Relaxed structures from a DFT study of Mo(PF3) adsorbed on Mo/N-terminated β-Mo2N(001)

They can include metastable forms and reference structures, such as a clean host or a free molecule. Learned potentials proposed many of the starting structures, and made any amorphous part.

A slab (F3Mo73N36P), relaxed in rev-vdW-DF2 with the first 72 atoms held:
113
Lattice="12.0037 0 0 -3.0009 9.0027 0 0 0 27.5" pbc="T T F"
Mo 1.511 1.5 6
Mo 7.512 1.5 6
Mo -1.49 4.501 6
Mo 4.511 4.501 6
Mo 1.51 7.502 6
Mo 7.512 7.502 6
N 0.01 0 6.094
N 6.012 0 6.094
N 3.011 3.001 6.094
N 9.013 3.001 6.094
N 0.01 6.002 6.094
N 6.012 6.002 6.094
Mo 4.511 1.5 6.189
Mo 10.513 1.5 6.189
Mo 1.511 4.501 6.189
Mo 7.512 4.501 6.189
Mo -1.49 7.502 6.189
Mo 4.511 7.502 6.189
Mo 3.011 0 7.997
Mo 9.013 0 7.997
Mo 0.01 3.001 7.997
Mo 6.012 3.001 7.997
Mo 3.011 6.002 7.997
Mo 9.013 6.002 7.997
N 1.511 1.5 8.091
N 7.512 1.5 8.091
N -1.49 4.501 8.091
N 4.511 4.501 8.091
N 1.51 7.502 8.091
N 7.512 7.502 8.091
Mo 0.01 0 8.185
Mo 6.012 0 8.185
Mo 3.011 3.001 8.185
Mo 9.013 3.001 8.185
Mo 0.01 6.002 8.185
Mo 6.012 6.002 8.185
Mo 4.511 1.5 9.993
Mo 10.513 1.5 9.993
Mo 1.511 4.501 9.993
Mo 7.512 4.501 9.993
Mo -1.49 7.502 9.993
Mo 4.511 7.502 9.993
N 3.011 0 10.088
N 9.013 0 10.088
N 0.01 3.001 10.088
N 6.012 3.001 10.088
N 3.011 6.002 10.088
N 9.013 6.002 10.088
Mo 1.511 1.5 10.182
Mo 7.512 1.5 10.182
Mo -1.49 4.501 10.182
Mo 4.511 4.501 10.182
Mo 1.51 7.502 10.182
Mo 7.512 7.502 10.182
Mo 0.01 0 11.99
Mo 6.012 0 11.99
Mo 3.011 3.001 11.99
Mo 9.013 3.001 11.99
Mo 0.01 6.002 11.99
Mo 6.012 6.002 11.99
N 4.511 1.5 12.084
N 10.513 1.5 12.084
N 1.511 4.501 12.084
N 7.512 4.501 12.084
N -1.49 7.502 12.084
N 4.511 7.502 12.084
Mo 3.011 0 12.178
Mo 9.013 0 12.178
Mo 0.01 3.001 12.178
Mo 6.012 3.001 12.178
Mo 3.011 6.002 12.178
Mo 9.013 6.002 12.178
N 5.996 6.017 14.047
N 6.009 0.002 14.05
Mo 7.48 1.54 14.074
N 3.012 2.998 14.062
N 9.007 3.007 14.057
N 0.022 5.987 14.059
Mo 7.548 7.475 14.085
N -2.983 8.997 14.055
Mo 1.504 1.483 14.163
Mo 10.555 1.54 14.238
Mo 4.491 4.517 14.162
Mo 7.507 4.514 14.247
Mo 10.507 4.477 14.164
Mo 4.442 7.443 14.235
Mo -1.49 7.481 14.248
Mo 1.524 7.493 14.168
Mo 4.517 1.509 14.262
Mo 1.538 4.521 14.258
Mo 0.011 2.987 16.041
Mo 6.008 3.014 15.971
Mo -0.009 6.016 16.05
Mo 3.011 6.012 15.994
Mo 5.999 5.963 16.043
Mo 9.017 5.994 15.977
Mo 0.011 9 15.983
Mo -0.02 0.064 16.101
Mo 9.053 0.053 16.138
Mo 3.022 2.994 16.056
Mo 9.089 2.986 16.104
Mo 2.972 8.984 16.051
N 7.425 1.525 16.189
N 7.526 7.417 16.205
N 1.559 1.493 16.32
N -1.469 4.53 16.331
N 4.479 4.511 16.348
N 1.499 7.483 16.35
Mo 10.26 1.25 17.732
F 7.32 0.081 19.146
F 5.999 7.36 19.151
P 5.918 8.961 19.18
F 9.029 0.071 20.777

A slab (F3Mo73N36P), relaxed in rev-vdW-DF2 with the first 72 atoms held:
113
Lattice="12.0037 0 0 -3.0009 9.0027 0 0 0 27.5" pbc="T T F"
Mo 1.511 1.5 6
Mo 7.512 1.5 6
Mo -1.49 4.501 6
Mo 4.511 4.501 6
Mo 1.51 7.502 6
Mo 7.512 7.502 6
N 0.01 0 6.094
N 6.012 0 6.094
N 3.011 3.001 6.094
N 9.013 3.001 6.094
N 0.01 6.002 6.094
N 6.012 6.002 6.094
Mo 4.511 1.5 6.189
Mo 10.513 1.5 6.189
Mo 1.511 4.501 6.189
Mo 7.512 4.501 6.189
Mo -1.49 7.502 6.189
Mo 4.511 7.502 6.189
Mo 3.011 0 7.997
Mo 9.013 0 7.997
Mo 0.01 3.001 7.997
Mo 6.012 3.001 7.997
Mo 3.011 6.002 7.997
Mo 9.013 6.002 7.997
N 1.511 1.5 8.091
N 7.512 1.5 8.091
N -1.49 4.501 8.091
N 4.511 4.501 8.091
N 1.51 7.502 8.091
N 7.512 7.502 8.091
Mo 0.01 0 8.185
Mo 6.012 0 8.185
Mo 3.011 3.001 8.185
Mo 9.013 3.001 8.185
Mo 0.01 6.002 8.185
Mo 6.012 6.002 8.185
Mo 4.511 1.5 9.993
Mo 10.513 1.5 9.993
Mo 1.511 4.501 9.993
Mo 7.512 4.501 9.993
Mo -1.49 7.502 9.993
Mo 4.511 7.502 9.993
N 3.011 0 10.088
N 9.013 0 10.088
N 0.01 3.001 10.088
N 6.012 3.001 10.088
N 3.011 6.002 10.088
N 9.013 6.002 10.088
Mo 1.511 1.5 10.182
Mo 7.512 1.5 10.182
Mo -1.49 4.501 10.182
Mo 4.511 4.501 10.182
Mo 1.51 7.502 10.182
Mo 7.512 7.502 10.182
Mo 0.01 0 11.99
Mo 6.012 0 11.99
Mo 3.011 3.001 11.99
Mo 9.013 3.001 11.99
Mo 0.01 6.002 11.99
Mo 6.012 6.002 11.99
N 4.511 1.5 12.084
N 10.513 1.5 12.084
N 1.511 4.501 12.084
N 7.512 4.501 12.084
N -1.49 7.502 12.084
N 4.511 7.502 12.084
Mo 3.011 0 12.178
Mo 9.013 0 12.178
Mo 0.01 3.001 12.178
Mo 6.012 3.001 12.178
Mo 3.011 6.002 12.178
Mo 9.013 6.002 12.178
N 3.027 8.988 14.047
N -0.002 0.014 14.059
N 3.017 2.995 14.056
N 9.012 3.004 14.061
Mo 4.544 4.463 14.072
N 0.002 6.008 14.055
N 6.014 6 14.05
Mo 1.474 7.529 14.087
Mo 1.517 1.524 14.164
Mo 4.516 1.487 14.247
Mo 7.533 1.485 14.162
Mo -1.484 4.519 14.162
Mo 1.469 4.463 14.238
Mo -1.491 7.523 14.248
Mo 7.498 7.512 14.168
Mo 4.581 7.562 14.235
Mo 10.485 1.48 14.258
Mo 7.507 4.494 14.262
Mo 3.005 0.008 15.978
Mo 6.023 0.039 16.043
Mo 0.009 3.016 16.041
Mo 6.015 2.988 15.97
Mo 9.011 6.004 15.984
Mo 6.011 8.993 15.994
Mo 2.933 3.016 16.105
Mo 9 3.008 16.056
Mo 0.042 5.94 16.101
Mo 2.973 5.948 16.14
Mo 6.051 6.02 16.051
Mo -2.973 8.989 16.05
N 4.599 4.476 16.186
N 1.496 7.588 16.209
N 1.488 1.472 16.331
N 7.543 1.49 16.347
N 10.465 4.51 16.318
N 7.524 7.522 16.351
Mo 1.769 4.75 17.732
F 4.718 5.899 19.137
P 3.12 6.03 19.179
F 3.048 7.631 19.156
F 3.017 5.912 20.775

A slab (F3Mo73N36P), relaxed in rev-vdW-DF2 with the first 72 atoms held:
113
Lattice="12.0037 0 0 -3.0009 9.0027 0 0 0 27.5" pbc="T T F"
Mo 1.511 1.5 6
Mo 7.512 1.5 6
Mo -1.49 4.501 6
Mo 4.511 4.501 6
Mo 1.51 7.502 6
Mo 7.512 7.502 6
N 0.01 0 6.094
N 6.012 0 6.094
N 3.011 3.001 6.094
N 9.013 3.001 6.094
N 0.01 6.002 6.094
N 6.012 6.002 6.094
Mo 4.511 1.5 6.189
Mo 10.513 1.5 6.189
Mo 1.511 4.501 6.189
Mo 7.512 4.501 6.189
Mo -1.49 7.502 6.189
Mo 4.511 7.502 6.189
Mo 3.011 0 7.997
Mo 9.013 0 7.997
Mo 0.01 3.001 7.997
Mo 6.012 3.001 7.997
Mo 3.011 6.002 7.997
Mo 9.013 6.002 7.997
N 1.511 1.5 8.091
N 7.512 1.5 8.091
N -1.49 4.501 8.091
N 4.511 4.501 8.091
N 1.51 7.502 8.091
N 7.512 7.502 8.091
Mo 0.01 0 8.185
Mo 6.012 0 8.185
Mo 3.011 3.001 8.185
Mo 9.013 3.001 8.185
Mo 0.01 6.002 8.185
Mo 6.012 6.002 8.185
Mo 4.511 1.5 9.993
Mo 10.513 1.5 9.993
Mo 1.511 4.501 9.993
Mo 7.512 4.501 9.993
Mo -1.49 7.502 9.993
Mo 4.511 7.502 9.993
N 3.011 0 10.088
N 9.013 0 10.088
N 0.01 3.001 10.088
N 6.012 3.001 10.088
N 3.011 6.002 10.088
N 9.013 6.002 10.088
Mo 1.511 1.5 10.182
Mo 7.512 1.5 10.182
Mo -1.49 4.501 10.182
Mo 4.511 4.501 10.182
Mo 1.51 7.502 10.182
Mo 7.512 7.502 10.182
Mo 0.01 0 11.99
Mo 6.012 0 11.99
Mo 3.011 3.001 11.99
Mo 9.013 3.001 11.99
Mo 0.01 6.002 11.99
Mo 6.012 6.002 11.99
N 4.511 1.5 12.084
N 10.513 1.5 12.084
N 1.511 4.501 12.084
N 7.512 4.501 12.084
N -1.49 7.502 12.084
N 4.511 7.502 12.084
Mo 3.011 0 12.178
Mo 9.013 0 12.178
Mo 0.01 3.001 12.178
Mo 6.012 3.001 12.178
Mo 3.011 6.002 12.178
Mo 9.013 6.002 12.178
N 0.006 6.003 14.041
N -0.003 0.015 14.053
N 3.011 3.001 14.061
N 9.012 2.999 14.054
Mo -1.49 4.527 14.115
Mo 4.503 4.498 14.144
N 6.015 5.995 14.057
Mo 1.494 7.488 14.119
N 3.029 8.986 14.051
Mo 1.51 1.519 14.154
Mo 4.525 1.466 14.24
Mo 7.523 1.495 14.169
Mo -1.509 7.515 14.242
Mo 4.548 7.524 14.249
Mo 7.493 7.516 14.165
Mo 10.482 1.471 14.25
Mo 1.514 4.501 14.271
Mo 7.532 4.511 14.259
Mo 3.007 0.014 15.981
Mo 6.031 0.029 16.047
Mo 6.014 3 15.978
Mo 8.99 6.01 15.983
Mo -2.969 8.979 16.044
Mo 6.006 9.002 15.992
Mo 3.087 2.912 16.073
Mo 0.013 3.017 16.077
Mo 9.002 2.976 16.051
Mo 3.009 5.987 16.082
Mo 6.038 5.988 16.052
N 10.425 4.531 16.229
Mo 0.094 5.925 16.155
N 1.504 7.59 16.234
N 1.492 1.464 16.313
N 4.565 4.494 16.291
N 7.497 7.524 16.339
N 7.518 1.501 16.352
Mo 1.439 4.582 17.597
P 0.277 5.728 19.31
F -1.312 5.616 19.413
F 0.383 7.316 19.419
F 0.55 5.449 20.864

A slab (F3Mo73N36P), relaxed in rev-vdW-DF2 with the first 72 atoms held:
113
Lattice="12.0037 0 0 -3.0009 9.0027 0 0 0 27.5" pbc="T T F"
Mo 1.511 1.5 6
Mo 7.512 1.5 6
Mo -1.49 4.501 6
Mo 4.511 4.501 6
Mo 1.51 7.502 6
Mo 7.512 7.502 6
N 0.01 0 6.094
N 6.012 0 6.094
N 3.011 3.001 6.094
N 9.013 3.001 6.094
N 0.01 6.002 6.094
N 6.012 6.002 6.094
Mo 4.511 1.5 6.189
Mo 10.513 1.5 6.189
Mo 1.511 4.501 6.189
Mo 7.512 4.501 6.189
Mo -1.49 7.502 6.189
Mo 4.511 7.502 6.189
Mo 3.011 0 7.997
Mo 9.013 0 7.997
Mo 0.01 3.001 7.997
Mo 6.012 3.001 7.997
Mo 3.011 6.002 7.997
Mo 9.013 6.002 7.997
N 1.511 1.5 8.091
N 7.512 1.5 8.091
N -1.49 4.501 8.091
N 4.511 4.501 8.091
N 1.51 7.502 8.091
N 7.512 7.502 8.091
Mo 0.01 0 8.185
Mo 6.012 0 8.185
Mo 3.011 3.001 8.185
Mo 9.013 3.001 8.185
Mo 0.01 6.002 8.185
Mo 6.012 6.002 8.185
Mo 4.511 1.5 9.993
Mo 10.513 1.5 9.993
Mo 1.511 4.501 9.993
Mo 7.512 4.501 9.993
Mo -1.49 7.502 9.993
Mo 4.511 7.502 9.993
N 3.011 0 10.088
N 9.013 0 10.088
N 0.01 3.001 10.088
N 6.012 3.001 10.088
N 3.011 6.002 10.088
N 9.013 6.002 10.088
Mo 1.511 1.5 10.182
Mo 7.512 1.5 10.182
Mo -1.49 4.501 10.182
Mo 4.511 4.501 10.182
Mo 1.51 7.502 10.182
Mo 7.512 7.502 10.182
Mo 0.01 0 11.99
Mo 6.012 0 11.99
Mo 3.011 3.001 11.99
Mo 9.013 3.001 11.99
Mo 0.01 6.002 11.99
Mo 6.012 6.002 11.99
N 4.511 1.5 12.084
N 10.513 1.5 12.084
N 1.511 4.501 12.084
N 7.512 4.501 12.084
N -1.49 7.502 12.084
N 4.511 7.502 12.084
Mo 3.011 0 12.178
Mo 9.013 0 12.178
Mo 0.01 3.001 12.178
Mo 6.012 3.001 12.178
Mo 3.011 6.002 12.178
Mo 9.013 6.002 12.178
N -2.975 8.987 14.047
N 5.999 0.014 14.059
N 3.01 3.004 14.062
N 9.019 2.995 14.057
Mo -1.458 4.462 14.073
N 0.013 6 14.05
N 6.003 6.008 14.055
Mo 7.476 7.529 14.085
Mo 1.53 1.484 14.162
Mo 7.518 1.524 14.164
Mo 10.518 1.487 14.247
Mo 4.518 4.519 14.164
Mo 7.47 4.463 14.238
Mo 1.496 7.512 14.168
Mo 4.511 7.523 14.248
Mo -1.42 7.562 14.235
Mo 4.483 1.48 14.258
Mo 1.506 4.493 14.262
Mo 0.022 0.039 16.043
Mo 9.007 0.008 15.977
Mo 0.014 2.988 15.971
Mo 6.012 3.016 16.041
Mo 3.01 6.004 15.984
Mo 0.01 8.993 15.994
Mo 3.029 8.988 16.05
Mo 3 3.008 16.056
Mo 8.936 3.017 16.104
Mo 6.043 5.938 16.101
Mo 8.973 5.949 16.137
Mo 0.048 6.02 16.051
N -1.404 4.476 16.188
N 7.497 7.588 16.205
N 1.542 1.491 16.347
N 7.491 1.472 16.331
N 4.463 4.509 16.32
N 1.522 7.521 16.35
Mo 7.769 4.755 17.734
F -1.291 5.934 19.134
F 9.03 7.654 19.138
P 9.113 6.053 19.172
F 9.009 5.946 20.77

A slab (F3Mo73N36P), relaxed in rev-vdW-DF2 with the first 72 atoms held:
113
Lattice="12.0037 0 0 -3.0009 9.0027 0 0 0 27.5" pbc="T T F"
Mo 1.511 1.5 6
Mo 7.512 1.5 6
Mo -1.49 4.501 6
Mo 4.511 4.501 6
Mo 1.51 7.502 6
Mo 7.512 7.502 6
N 0.01 0 6.094
N 6.012 0 6.094
N 3.011 3.001 6.094
N 9.013 3.001 6.094
N 0.01 6.002 6.094
N 6.012 6.002 6.094
Mo 4.511 1.5 6.189
Mo 10.513 1.5 6.189
Mo 1.511 4.501 6.189
Mo 7.512 4.501 6.189
Mo -1.49 7.502 6.189
Mo 4.511 7.502 6.189
Mo 3.011 0 7.997
Mo 9.013 0 7.997
Mo 0.01 3.001 7.997
Mo 6.012 3.001 7.997
Mo 3.011 6.002 7.997
Mo 9.013 6.002 7.997
N 1.511 1.5 8.091
N 7.512 1.5 8.091
N -1.49 4.501 8.091
N 4.511 4.501 8.091
N 1.51 7.502 8.091
N 7.512 7.502 8.091
Mo 0.01 0 8.185
Mo 6.012 0 8.185
Mo 3.011 3.001 8.185
Mo 9.013 3.001 8.185
Mo 0.01 6.002 8.185
Mo 6.012 6.002 8.185
Mo 4.511 1.5 9.993
Mo 10.513 1.5 9.993
Mo 1.511 4.501 9.993
Mo 7.512 4.501 9.993
Mo -1.49 7.502 9.993
Mo 4.511 7.502 9.993
N 3.011 0 10.088
N 9.013 0 10.088
N 0.01 3.001 10.088
N 6.012 3.001 10.088
N 3.011 6.002 10.088
N 9.013 6.002 10.088
Mo 1.511 1.5 10.182
Mo 7.512 1.5 10.182
Mo -1.49 4.501 10.182
Mo 4.511 4.501 10.182
Mo 1.51 7.502 10.182
Mo 7.512 7.502 10.182
Mo 0.01 0 11.99
Mo 6.012 0 11.99
Mo 3.011 3.001 11.99
Mo 9.013 3.001 11.99
Mo 0.01 6.002 11.99
Mo 6.012 6.002 11.99
N 4.511 1.5 12.084
N 10.513 1.5 12.084
N 1.511 4.501 12.084
N 7.512 4.501 12.084
N -1.49 7.502 12.084
N 4.511 7.502 12.084
Mo 3.011 0 12.178
Mo 9.013 0 12.178
Mo 0.01 3.001 12.178
Mo 6.012 3.001 12.178
Mo 3.011 6.002 12.178
Mo 9.013 6.002 12.178
N -2.976 8.988 14.047
N 5.999 0.015 14.058
N 3.009 3.004 14.062
N 9.019 2.995 14.057
Mo -1.458 4.462 14.076
N 0.013 6 14.051
N 6.003 6.008 14.054
Mo 7.477 7.53 14.083
Mo 1.53 1.485 14.163
Mo 7.518 1.524 14.163
Mo 10.518 1.488 14.247
Mo 4.518 4.519 14.164
Mo 7.47 4.463 14.238
Mo 1.497 7.512 14.167
Mo 4.511 7.523 14.248
Mo -1.42 7.562 14.235
Mo 4.483 1.48 14.258
Mo 1.505 4.493 14.262
Mo 0.023 0.039 16.043
Mo 9.007 0.008 15.976
Mo 0.014 2.988 15.972
Mo 6.013 3.015 16.041
Mo 3.009 6.004 15.984
Mo 0.01 8.993 15.994
Mo 3.03 8.987 16.049
Mo 3.001 3.008 16.056
Mo 8.938 3.018 16.103
Mo 6.041 5.937 16.102
Mo 8.973 5.95 16.137
Mo 0.048 6.019 16.05
N -1.404 4.477 16.193
N 7.497 7.589 16.201
N 1.543 1.491 16.348
N 7.491 1.472 16.329
N 4.463 4.509 16.321
N 1.521 7.521 16.35
Mo 7.763 4.761 17.733
F 8.993 7.684 19.118
F -1.327 5.965 19.17
P 9.078 6.082 19.176
F 8.94 6 20.773
